Relaxed structures from a DFT study of interstitial F next to interstitial F in Si (Fd-3m)

They can include metastable forms and reference structures, such as a clean host or a free molecule. Learned potentials proposed many of the starting structures, and made any amorphous part.

A periodic cell (F2Si256, charge +2), relaxed in HSE06:
258
Lattice="-10.8781 10.8781 10.8781 10.8781 -10.8781 10.8781 10.8781 10.8781 -10.8781" pbc="T T T"
Si 9.334 12.352 -6.947
Si 9.521 6.795 -6.783
Si 13.71 8.034 -5.436
Si 8.147 8.17 -5.445
Si 8.083 13.655 -5.428
Si 10.391 11.243 -5.262
Si 4.081 4.083 -4.08
Si 9.515 4.076 -4.077
Si 6.796 6.803 -4.077
Si 12.239 6.782 -4.09
Si 6.761 12.251 -4.074
Si 9.418 9.535 -3.994
Si 5.442 2.727 -2.722
Si 10.874 2.719 -2.717
Si 2.721 5.44 -2.721
Si 8.161 5.444 -2.724
Si 13.6 5.432 -2.716
Si 5.432 8.159 -2.717
Si 10.903 8.178 -2.731
Si 8.079 10.91 -2.659
Si 5.418 13.611 -2.71
Si 9.514 1.363 -1.356
Si 1.362 4.078 -1.364
Si 6.8 4.084 -1.36
Si 12.233 4.078 -1.36
Si 17.678 4.071 -1.367
Si 4.075 6.797 -1.358
Si 9.521 6.812 -1.374
Si 4.069 12.235 -1.358
Si 6.796 14.958 -1.357
Si 4.085 17.668 -1.374
Si 14.969 6.77 -1.347
Si 6.757 9.513 -1.321
Si 9.495 12.236 -1.326
Si 12.243 9.427 -1.249
Si 10.875 0.004 0
Si 2.723 2.721 -0.004
Si 8.153 2.724 0.003
Si 13.592 2.718 -0.002
Si 19.033 2.713 -0.013
Si 5.44 5.439 0
Si 10.875 5.443 -0.007
Si 16.327 5.418 0.011
Si 2.719 8.173 -0.012
Si 8.159 8.161 -0.001
Si -0.001 10.881 -0.001
Si 5.415 10.885 0.022
Si 2.713 13.593 -0.003
Si 8.146 13.607 0.027
Si 13.627 8.087 0.073
Si 1.353 1.349 1.34
Si 17.635 1.365 1.317
Si 1.352 6.823 1.337
Si 4.086 14.942 1.349
Si 1.381 17.643 1.325
Si 9.52 -1.355 1.362
Si 14.95 -1.354 1.358
Si 6.794 1.363 1.366
Si 12.233 1.362 1.359
Si 4.077 4.079 1.36
Si 9.513 4.084 1.356
Si 14.949 4.072 1.362
Si 6.798 6.798 1.359
Si 12.227 6.76 1.397
Si -1.356 9.524 1.362
Si 4.065 9.519 1.371
Si 9.517 9.514 1.363
Si 1.357 12.238 1.36
Si 6.792 12.232 1.372
Si -1.363 14.961 1.361
Si 2.81 -0.006 2.609
Si 10.876 -2.702 2.735
Si 8.16 0.005 2.719
Si 13.591 0.002 2.718
Si 18.961 -0.022 2.654
Si 0.001 2.743 2.685
Si 5.425 2.717 2.733
Si 10.875 2.724 2.715
Si 16.305 2.715 2.717
Si 8.153 5.438 2.72
Si 13.597 5.416 2.741
Si 2.725 5.48 2.68
Si 0.002 8.168 2.717
Si 5.441 8.162 2.717
Si 10.875 8.154 2.726
Si -2.712 10.878 2.727
Si 2.712 10.882 2.725
Si 8.16 10.875 2.723
Si -0.005 13.596 2.716
Si 5.438 13.591 2.726
Si -2.723 16.323 2.721
Si 2.728 16.292 2.709
Si -0.017 18.983 2.669
Si 1.674 -1.64 3.811
Si 1.328 4.159 4.019
Si 9.523 -4.077 4.082
Si 14.953 -4.08 4.08
Si 6.806 -1.363 4.075
Si 17.652 -1.358 4.077
Si 12.237 -1.35 4.088
Si 4.06 1.334 4.091
Si 9.518 1.364 4.076
Si 14.946 1.36 4.078
Si 6.793 4.077 4.083
Si 12.23 4.068 4.091
Si 17.631 4.119 4.066
Si -1.374 6.82 4.069
Si 4.079 6.806 4.077
Si 9.511 6.796 4.082
Si 14.941 6.808 4.081
Si -4.08 9.527 4.083
Si 1.358 9.523 4.081
Si 6.798 9.517 4.08
Si 12.234 9.516 4.083
Si -1.359 12.241 4.082
Si 4.076 12.235 4.082
Si 9.526 12.226 4.081
Si 1.362 14.948 4.074
Si -4.078 14.962 4.082
F 0.868 -0.542 4.939
Si 10.881 -5.438 5.441
Si 16.316 -5.434 5.438
Si 8.165 -2.72 5.442
Si 13.594 -2.72 5.438
Si 5.455 -0.002 5.449
Si 10.876 0.008 5.44
Si 16.299 0.001 5.44
Si 8.162 2.723 5.436
Si 13.591 2.714 5.444
Si 2.703 2.82 5.353
Si 5.435 5.442 5.436
Si 10.874 5.439 5.439
Si -0.014 5.477 5.434
Si 16.29 5.461 5.445
Si -2.724 8.171 5.44
Si 2.722 8.166 5.435
Si 8.154 8.156 5.439
Si 13.59 8.163 5.443
Si -5.44 10.884 5.441
Si 0 10.881 5.436
Si 5.439 10.877 5.437
Si 10.881 10.873 5.442
Si -2.721 13.599 5.438
Si 2.717 13.593 5.44
Si 8.175 13.579 5.442
Si 0.001 16.301 5.436
Si 5.485 16.268 5.445
Si 0.994 1.847 6.621
Si 6.848 -4.125 6.793
Si 12.239 -4.079 6.8
Si 4.204 -1.472 6.795
Si 9.522 -1.357 6.797
Si 14.949 -1.363 6.802
Si 6.814 1.359 6.801
Si 12.234 1.359 6.802
Si 4.067 4.091 6.804
Si 9.516 4.081 6.8
Si 14.944 4.084 6.797
Si -1.418 4.154 6.787
Si -4.102 6.825 6.792
Si 1.359 6.816 6.798
Si 6.794 6.8 6.8
Si 12.232 6.799 6.797
Si -1.355 9.524 6.793
Si 4.079 9.522 6.799
Si 9.515 9.516 6.797
Si -4.079 12.242 6.798
Si 1.352 12.239 6.797
Si 6.798 12.234 6.796
Si 4.08 14.95 6.796
F 1.9 0.492 7.3
Si 5.443 2.717 8.142
Si -2.708 10.885 8.146
Si 2.709 10.879 8.149
Si 8.188 -5.467 8.163
Si 5.519 -2.801 8.193
Si 10.88 -2.717 8.155
Si 8.168 -0.002 8.163
Si 13.593 0.001 8.156
Si 10.874 2.718 8.155
Si 8.153 5.438 8.155
Si 13.589 5.439 8.154
Si -2.76 5.485 8.171
Si 2.717 5.463 8.16
Si -5.448 8.175 8.157
Si -0.001 8.169 8.159
Si 5.439 8.163 8.157
Si 10.873 8.156 8.154
Si -8.156 10.881 8.155
Si 8.156 10.875 8.154
Si 5.437 13.592 8.155
Si -0.115 2.904 8.306
Si 3 -0.314 8.426
Si 9.524 -4.078 9.511
Si 6.824 -1.368 9.528
Si 12.234 -1.353 9.513
Si 9.519 1.364 9.522
Si 6.792 4.082 9.516
Si 12.238 4.072 9.51
Si -1.355 6.811 9.52
Si 4.083 6.812 9.523
Si 9.515 6.797 9.514
Si -4.057 9.519 9.496
Si 1.357 9.525 9.519
Si 6.798 9.521 9.516
Si -6.795 12.24 9.512
Si 4.062 12.24 9.503
Si 9.517 12.236 9.506
Si 4.132 1.377 9.568
Si 1.381 4.154 9.583
Si -5.4 10.888 10.84
Si 10.883 -5.432 10.866
Si 8.174 -2.727 10.888
Si 0.01 0.006 10.898
Si 5.472 -0.022 10.912
Si 2.712 2.717 10.895
Si 8.155 2.722 10.876
Si -5.439 5.439 10.879
Si 5.436 5.442 10.876
Si 10.872 5.423 10.861
Si -0.006 5.48 10.921
Si -8.151 8.15 10.854
Si -2.712 8.166 10.875
Si 2.714 8.165 10.88
Si 8.154 8.154 10.874
Si 5.411 10.875 10.852
Si 10.878 10.873 10.856
Si 9.508 -6.787 12.21
Si 6.799 -4.08 12.237
Si 4.083 4.083 12.241
Si -4.059 6.789 12.227
Si 6.796 6.802 12.239
Si -6.727 9.488 12.164
Si 9.52 9.526 12.22
Si 4.088 -1.367 12.261
Si 1.364 1.36 12.259
Si 6.814 1.366 12.255
Si -1.353 4.082 12.25
Si 1.362 6.826 12.263
Si 8.158 -5.436 13.595
Si 5.448 -2.725 13.611
Si 2.724 -0.004 13.61
Si 0.001 2.721 13.609
Si 5.44 2.722 13.601
Si -2.712 5.437 13.605
Si 2.716 5.44 13.599
Si -5.41 8.147 13.584
Si 5.426 8.155 13.593
Si -6.718 6.718 14.923
Si 4.081 1.365 14.962
Si -4.051 4.049 14.953
Si 1.362 4.082 14.962
Si 2.722 2.723 16.319
Si 4.074 -1.352 17.673
Si 1.365 1.357 17.674
Si -1.341 4.063 17.673
Si 0.012 2.711 19.035
Si 1.363 -1.365 20.383

A periodic cell (F2Si256), relaxed in HSE06:
258
Lattice="-10.8781 10.8781 10.8781 10.8781 -10.8781 10.8781 10.8781 10.8781 -10.8781" pbc="T T T"
Si 10.873 8.16 -8.16
Si 8.158 10.873 -8.156
Si 9.516 6.802 -6.799
Si 14.933 6.791 -6.789
Si 6.801 9.517 -6.789
Si 12.225 9.517 -6.791
Si 9.515 12.233 -6.799
Si 5.438 5.438 -5.436
Si 8.156 8.151 -5.43
Si 13.576 8.158 -5.424
Si 5.442 10.88 -5.433
Si 10.867 10.875 -5.431
Si 8.156 13.593 -5.443
Si 4.08 4.077 -4.076
Si 14.957 4.079 -4.08
Si 6.8 6.787 -4.068
Si 12.224 6.794 -4.071
Si 4.083 9.518 -4.075
Si 9.511 9.514 -4.069
Si 6.798 12.243 -4.072
Si 8.156 5.417 -2.708
Si 13.596 5.439 -2.719
Si 5.44 8.153 -2.716
Si 10.864 8.151 -2.707
Si 2.723 10.878 -2.715
Si 8.154 10.879 -2.713
Si 5.44 13.609 -2.712
Si 2.722 16.319 -2.718
Si 12.241 4.074 -1.363
Si 4.086 6.787 -1.358
Si 9.512 6.782 -1.352
Si 1.365 9.516 -1.356
Si 6.798 9.515 -1.356
Si 4.082 12.243 -1.358
Si 9.508 12.244 -1.351
Si 1.362 14.958 -1.36
Si 6.815 4.035 -1.342
Si 14.949 6.794 -1.347
Si 12.19 9.51 -1.313
Si 2.716 2.715 -0.003
Si 8.172 2.653 0.024
Si 13.62 2.727 -0.009
Si 19.037 2.716 0.001
Si 0 5.437 0.001
Si 5.447 5.416 0
Si 10.872 5.418 0.005
Si 8.156 8.15 0.003
Si 2.726 8.153 0
Si 13.584 8.151 0.013
Si 0.009 10.879 0.003
Si 5.442 10.881 0
Si 10.851 10.884 0.026
Si 2.73 13.609 0.002
Si 2.711 19.037 0.001
Si 12.269 1.338 1.313
Si 4.059 -1.364 1.375
Si 20.396 -1.355 1.357
Si 1.352 1.358 1.355
Si 6.729 1.359 1.407
Si 17.681 1.357 1.362
Si 9.514 4.048 1.363
Si 4.058 4.085 1.362
Si 14.968 4.081 1.359
Si 1.355 6.803 1.358
Si 6.801 6.782 1.357
Si 12.23 6.782 1.366
Si -1.358 9.523 1.36
Si 4.085 9.516 1.356
Si 9.509 9.511 1.368
Si 1.369 12.245 1.358
Si 6.801 12.246 1.358
Si -1.359 14.957 1.362
Si 4.09 14.979 1.358
Si 1.354 17.676 1.359
F 9.348 0.144 1.529
F 8.327 -1.503 2.55
Si 16.324 -2.718 2.724
Si 2.701 0.002 2.728
Si 13.616 0.003 2.705
Si -0.007 2.714 2.715
Si 5.39 2.736 2.749
Si 10.854 2.653 2.705
Si 16.322 2.72 2.72
Si 2.707 5.444 2.718
Si 8.158 5.419 2.72
Si 13.586 5.417 2.722
Si 10.875 8.15 2.721
Si -0.001 8.163 2.717
Si 5.447 8.152 2.71
Si 2.729 10.882 2.713
Si 8.166 10.885 2.711
Si -0.001 13.594 2.718
Si 5.446 13.614 2.714
Si -2.718 16.317 2.721
Si 2.708 16.315 2.72
Si 5.406 -2.698 2.767
Si 7.833 0.065 3.045
Si 14.96 -4.075 4.082
Si 9.503 -4.013 4.056
Si 12.25 -1.344 4.068
Si 4.026 1.373 4.109
Si 9.471 1.358 4.148
Si 14.964 1.359 4.079
Si 12.219 4.035 4.062
Si -4.079 4.081 4.08
Si 1.343 4.081 4.071
Si 6.788 4.077 4.089
Si -1.365 6.803 4.073
Si 4.085 6.795 4.067
Si 9.52 6.783 4.076
Si 14.946 6.787 4.078
Si 1.367 9.521 4.069
Si 6.824 9.512 4.053
Si 12.233 9.515 4.079
Si -1.362 12.236 4.075
Si 4.091 12.245 4.066
Si 1.354 14.955 4.076
Si 6.533 -1.339 4.344
Si 5.434 -5.434 5.443
Si 10.86 -5.395 5.421
Si 13.598 -2.711 5.439
Si 13.595 2.709 5.437
Si -0.009 5.436 5.423
Si 5.435 5.441 5.443
Si 10.877 5.416 5.431
Si 16.313 5.438 5.439
Si -2.725 8.16 5.432
Si 2.735 8.159 5.418
Si 8.168 8.152 5.43
Si 13.593 8.153 5.437
Si 0.007 10.879 5.427
Si 5.485 10.886 5.392
Si -2.721 13.598 5.434
Si 2.727 13.602 5.426
Si -0.004 16.319 5.434
Si 8.111 -2.698 5.471
Si 10.866 -0.016 5.452
Si 2.683 2.736 5.456
Si 8.128 2.736 5.488
Si 5.255 0.059 5.622
Si 4.151 9.512 6.726
Si 9.52 -6.777 6.788
Si 6.788 -4.087 6.822
Si 12.236 -4.07 6.797
Si 9.503 -1.364 6.818
Si 1.337 1.359 6.815
Si 12.237 1.351 6.799
Si -1.362 4.074 6.787
Si 4.075 4.078 6.802
Si 9.516 4.085 6.819
Si 14.953 4.077 6.798
Si -4.083 6.803 6.796
Si 1.376 6.782 6.763
Si 6.811 6.795 6.793
Si 12.235 6.787 6.791
Si -1.352 9.516 6.781
Si 9.521 9.516 6.792
Si -4.079 12.237 6.791
Si 1.374 12.238 6.778
Si 6.811 12.245 6.786
Si -1.36 14.959 6.788
Si 3.97 -1.372 6.907
Si 6.768 1.373 6.851
Si 10.876 -8.147 8.148
Si -2.718 5.433 8.138
Si 0.029 8.145 8.106
Si 5.46 8.159 8.143
Si -2.705 10.881 8.139
Si 2.827 10.89 8.05
Si 8.164 10.882 8.149
Si 0.009 13.605 8.135
Si 8.157 -5.441 8.17
Si 13.596 -5.437 8.155
Si 5.424 -2.72 8.179
Si 10.877 -2.719 8.166
Si 2.646 0.006 8.231
Si 8.15 0.002 8.177
Si -0.013 2.723 8.165
Si 5.421 2.736 8.195
Si 10.88 2.715 8.162
Si 2.722 5.44 8.155
Si 8.16 5.444 8.17
Si -5.439 8.167 8.158
Si 10.877 8.153 8.151
Si -5.438 13.588 8.16
Si 5.451 13.602 8.151
Si 1.542 9.458 9.335
Si 6.802 -6.801 9.523
Si 12.237 -6.798 9.515
Si 9.518 -4.08 9.524
Si 6.791 -1.361 9.531
Si 4.063 1.359 9.54
Si 9.522 1.358 9.526
Si -4.08 4.102 9.527
Si 1.363 4.077 9.515
Si 6.806 4.082 9.534
Si -6.798 6.808 9.52
Si -1.331 6.782 9.47
Si 4.115 6.782 9.501
Si 9.52 6.803 9.522
Si -4.069 9.534 9.505
Si 6.809 9.521 9.51
Si 12.234 9.516 9.512
Si -6.8 12.228 9.519
Si -1.313 12.216 9.486
Si 4.099 12.238 9.504
Si 0.264 10.857 10.613
Si 2.771 8.145 10.848
Si -2.673 8.159 10.809
Si 5.443 -5.437 10.882
Si 8.16 -2.718 10.883
Si 5.43 -0.003 10.889
Si -2.723 2.735 10.881
Si 2.713 2.723 10.891
Si 8.162 2.714 10.885
Si 0.009 5.441 10.868
Si 5.454 5.436 10.886
Si 10.876 5.437 10.877
Si -5.422 5.483 10.895
Si 8.161 8.163 10.878
Si -5.453 10.862 10.889
Si 5.451 10.879 10.871
Si 10.874 10.879 10.869
Si -1.036 9.453 11.913
Si 9.516 -6.799 12.237
Si 6.799 -4.076 12.239
Si 4.069 -1.364 12.245
Si 1.35 1.366 12.248
Si 6.798 1.355 12.241
Si -1.361 4.099 12.238
Si 4.09 4.074 12.24
Si 1.408 6.782 12.208
Si 6.805 6.803 12.242
Si 4.097 9.516 12.23
Si -4.056 6.865 12.252
Si 8.157 -5.439 13.596
Si 5.429 -2.727 13.599
Si 2.712 0.001 13.601
Si 8.155 -0.005 13.598
Si -0.004 2.735 13.6
Si 5.442 2.715 13.6
Si 2.739 5.433 13.596
Si -2.717 5.47 13.594
Si 0.068 8.16 13.551
Si 6.789 -1.361 14.954
Si -1.359 1.368 14.955
Si 4.071 1.365 14.958
Si -4.075 4.1 14.952
Si 1.35 4.102 14.957
Si 6.797 4.081 14.956
Si -0.001 0.003 16.313
Si 5.432 0.002 16.314
Si -2.714 2.736 16.31
Si 2.711 2.731 16.315
Si 4.074 -1.36 17.673
Si 1.357 1.365 17.673
Si 2.715 0 19.032
Si -1.359 1.366 20.387

A periodic cell (F2Si256, charge +2), relaxed in DD-r2SCAN (8.5% exact exchange):
258
Lattice="-10.8755 10.8755 10.8755 10.8755 -10.8755 10.8755 10.8755 10.8755 -10.8755" pbc="T T T"
Si 9.336 12.345 -6.944
Si 9.518 6.794 -6.78
Si 5.437 5.443 -5.439
Si 13.706 8.033 -5.435
Si 8.145 8.169 -5.443
Si 8.084 13.649 -5.426
Si 10.396 11.238 -5.263
Si 4.08 4.083 -4.078
Si 9.512 4.075 -4.075
Si 6.794 6.802 -4.075
Si 12.237 6.782 -4.089
Si 6.759 12.248 -4.073
Si 9.419 9.535 -3.997
Si 5.44 2.726 -2.721
Si 10.871 2.719 -2.716
Si 2.72 5.438 -2.719
Si 8.159 5.444 -2.723
Si 13.597 5.431 -2.715
Si 5.43 8.157 -2.716
Si 10.902 8.178 -2.732
Si 8.079 10.907 -2.66
Si 5.416 13.608 -2.709
Si 9.511 1.363 -1.355
Si 1.362 4.077 -1.362
Si 6.798 4.084 -1.359
Si 12.229 4.077 -1.359
Si 17.674 4.07 -1.366
Si 4.074 6.795 -1.356
Si 9.519 6.812 -1.374
Si 4.068 12.233 -1.357
Si 6.794 14.954 -1.356
Si 4.084 17.664 -1.373
Si 14.965 6.768 -1.345
Si 12.242 9.428 -1.251
Si 6.757 9.511 -1.322
Si 9.493 12.233 -1.325
Si 10.872 0.005 0.001
Si 2.722 2.72 -0.003
Si 8.151 2.724 0.004
Si 13.588 2.718 -0.002
Si 19.028 2.712 -0.012
Si 5.438 5.438 0.001
Si 10.872 5.443 -0.006
Si 16.323 5.417 0.011
Si 2.718 8.17 -0.011
Si 8.157 8.159 -0.001
Si -0.001 10.879 0
Si 5.414 10.883 0.022
Si 2.712 13.59 -0.002
Si 8.144 13.604 0.027
Si 13.623 8.086 0.073
Si 1.353 1.349 1.34
Si 17.631 1.365 1.317
Si 1.352 6.82 1.339
Si 4.085 14.939 1.35
Si 1.38 17.643 1.329
Si 9.517 -1.354 1.362
Si 14.946 -1.354 1.358
Si 6.792 1.363 1.367
Si 12.23 1.362 1.359
Si 4.075 4.078 1.361
Si 9.51 4.084 1.356
Si 14.945 4.071 1.362
Si 6.796 6.796 1.36
Si 12.224 6.759 1.397
Si -1.356 9.522 1.362
Si 4.064 9.517 1.371
Si 9.514 9.512 1.363
Si 1.356 12.236 1.36
Si 6.79 12.23 1.372
Si -1.363 14.958 1.362
Si 2.807 -0.007 2.611
Si 10.873 -2.701 2.735
Si 8.157 0.005 2.719
Si 13.587 0.003 2.718
Si 18.956 -0.021 2.654
Si 0.002 2.742 2.685
Si 5.422 2.715 2.734
Si 10.872 2.724 2.715
Si 16.301 2.714 2.717
Si 8.151 5.436 2.72
Si 13.593 5.416 2.741
Si 2.724 5.478 2.682
Si 0.002 8.166 2.717
Si 5.439 8.161 2.717
Si 10.872 8.152 2.726
Si -2.713 10.876 2.726
Si 2.711 10.879 2.724
Si 8.158 10.873 2.723
Si -0.005 13.593 2.716
Si 5.436 13.588 2.726
Si -2.722 16.32 2.721
Si 2.727 16.289 2.709
Si -0.018 18.985 2.676
Si 1.671 -1.635 3.817
Si 1.328 4.156 4.021
Si 9.521 -4.076 4.082
Si 14.949 -4.079 4.08
Si 6.804 -1.362 4.075
Si 17.648 -1.357 4.077
Si 12.234 -1.349 4.088
Si 4.056 1.333 4.092
Si 9.516 1.364 4.076
Si 14.942 1.36 4.078
Si 6.791 4.076 4.083
Si 12.227 4.067 4.091
Si 17.628 4.116 4.066
Si -1.374 6.818 4.069
Si 4.077 6.804 4.076
Si 9.508 6.794 4.081
Si 14.938 6.806 4.08
Si -4.079 9.524 4.083
Si 1.357 9.521 4.08
Si 6.796 9.515 4.079
Si 12.231 9.513 4.082
Si -1.36 12.238 4.081
Si 4.075 12.233 4.082
Si 9.524 12.223 4.08
Si 1.361 14.945 4.074
Si 6.825 14.924 4.074
Si -4.078 14.959 4.082
F 0.885 -0.535 4.952
Si 10.878 -5.437 5.441
Si 8.163 -2.719 5.441
Si 13.59 -2.719 5.438
Si 5.453 -0.002 5.449
Si 10.873 0.008 5.44
Si 16.295 0.001 5.439
Si 8.159 2.723 5.436
Si 13.588 2.714 5.444
Si 2.7 2.815 5.358
Si 5.433 5.44 5.436
Si 10.871 5.438 5.439
Si -0.014 5.475 5.433
Si 16.288 5.459 5.445
Si -2.724 8.17 5.44
Si 2.721 8.165 5.435
Si 8.152 8.155 5.438
Si 13.587 8.161 5.442
Si -5.439 10.881 5.44
Si -0.001 10.879 5.434
Si 5.437 10.875 5.437
Si 10.878 10.87 5.441
Si -2.721 13.596 5.437
Si 2.716 13.59 5.439
Si 8.173 13.576 5.441
Si 0 16.298 5.436
Si 5.483 16.264 5.444
Si 0.996 1.839 6.624
Si 6.846 -4.124 6.792
Si 12.235 -4.078 6.799
Si 4.202 -1.472 6.796
Si 9.52 -1.357 6.796
Si 14.945 -1.362 6.801
Si 6.812 1.359 6.8
Si 12.231 1.36 6.801
Si 4.066 4.09 6.803
Si 9.514 4.08 6.799
Si 14.94 4.083 6.796
Si -1.415 4.15 6.787
Si -4.1 6.822 6.791
Si 1.358 6.815 6.797
Si 6.792 6.798 6.799
Si 12.229 6.798 6.796
Si -1.355 9.522 6.792
Si 4.078 9.52 6.798
Si 9.512 9.514 6.796
Si -4.079 12.239 6.797
Si 1.351 12.237 6.796
Si 6.796 12.232 6.795
Si 4.079 14.947 6.795
F 1.895 0.474 7.283
Si 5.441 2.717 8.14
Si -2.708 10.883 8.145
Si 2.708 10.876 8.148
Si 8.186 -5.466 8.161
Si 5.518 -2.8 8.191
Si 10.878 -2.716 8.154
Si 8.165 -0.002 8.162
Si 13.589 0.002 8.155
Si 10.872 2.719 8.155
Si 8.151 5.437 8.154
Si 13.586 5.438 8.153
Si -2.757 5.482 8.17
Si 2.717 5.462 8.159
Si -5.447 8.172 8.155
Si -0.001 8.168 8.157
Si 5.438 8.161 8.156
Si 10.87 8.154 8.153
Si -8.154 10.879 8.154
Si 8.154 10.873 8.153
Si 5.435 13.589 8.154
Si -0.11 2.899 8.305
Si 2.994 -0.312 8.419
Si 9.522 -4.077 9.51
Si 6.821 -1.368 9.526
Si 12.231 -1.352 9.512
Si 9.517 1.364 9.52
Si 6.79 4.081 9.515
Si 12.234 4.072 9.51
Si -1.355 6.809 9.519
Si 4.081 6.811 9.521
Si 9.513 6.796 9.513
Si -4.056 9.517 9.495
Si 1.357 9.523 9.518
Si 6.796 9.519 9.514
Si -6.793 12.238 9.51
Si 4.06 12.237 9.501
Si 9.514 12.234 9.505
Si 4.125 1.377 9.56
Si 1.381 4.154 9.582
Si -5.4 10.886 10.839
Si 10.88 -5.431 10.864
Si 8.171 -2.726 10.886
Si 0.01 0.006 10.895
Si 5.467 -0.021 10.907
Si 2.71 2.717 10.893
Si 8.152 2.722 10.874
Si -5.438 5.438 10.877
Si 5.434 5.441 10.874
Si 10.869 5.424 10.861
Si -0.006 5.479 10.919
Si -8.15 8.148 10.853
Si -2.712 8.165 10.874
Si 2.713 8.164 10.878
Si 8.152 8.153 10.872
Si 5.41 10.873 10.85
Si 10.875 10.871 10.855
Si 9.506 -6.785 12.208
Si 6.797 -4.079 12.235
Si -1.353 4.082 12.248
Si 4.082 4.082 12.239
Si -4.058 6.787 12.224
Si 6.794 6.8 12.237
Si -6.727 9.487 12.163
Si 9.517 9.524 12.218
Si 4.086 -1.367 12.258
Si 1.364 1.36 12.256
Si 6.81 1.365 12.251
Si 1.362 6.825 12.261
Si 8.156 -5.435 13.592
Si 5.446 -2.724 13.608
Si 2.723 -0.003 13.607
Si 0.001 2.72 13.606
Si 5.439 2.722 13.598
Si -2.711 5.436 13.602
Si 2.715 5.439 13.597
Si -5.409 8.145 13.581
Si 5.424 8.153 13.59
Si -6.716 6.717 14.92
Si 4.08 1.365 14.958
Si 1.362 4.081 14.959
Si 2.721 2.722 16.316
Si 4.074 -1.352 17.669
Si 1.364 1.356 17.67
Si -1.341 4.062 17.67
Si 0.012 2.711 19.031
Si 1.363 -1.364 20.38
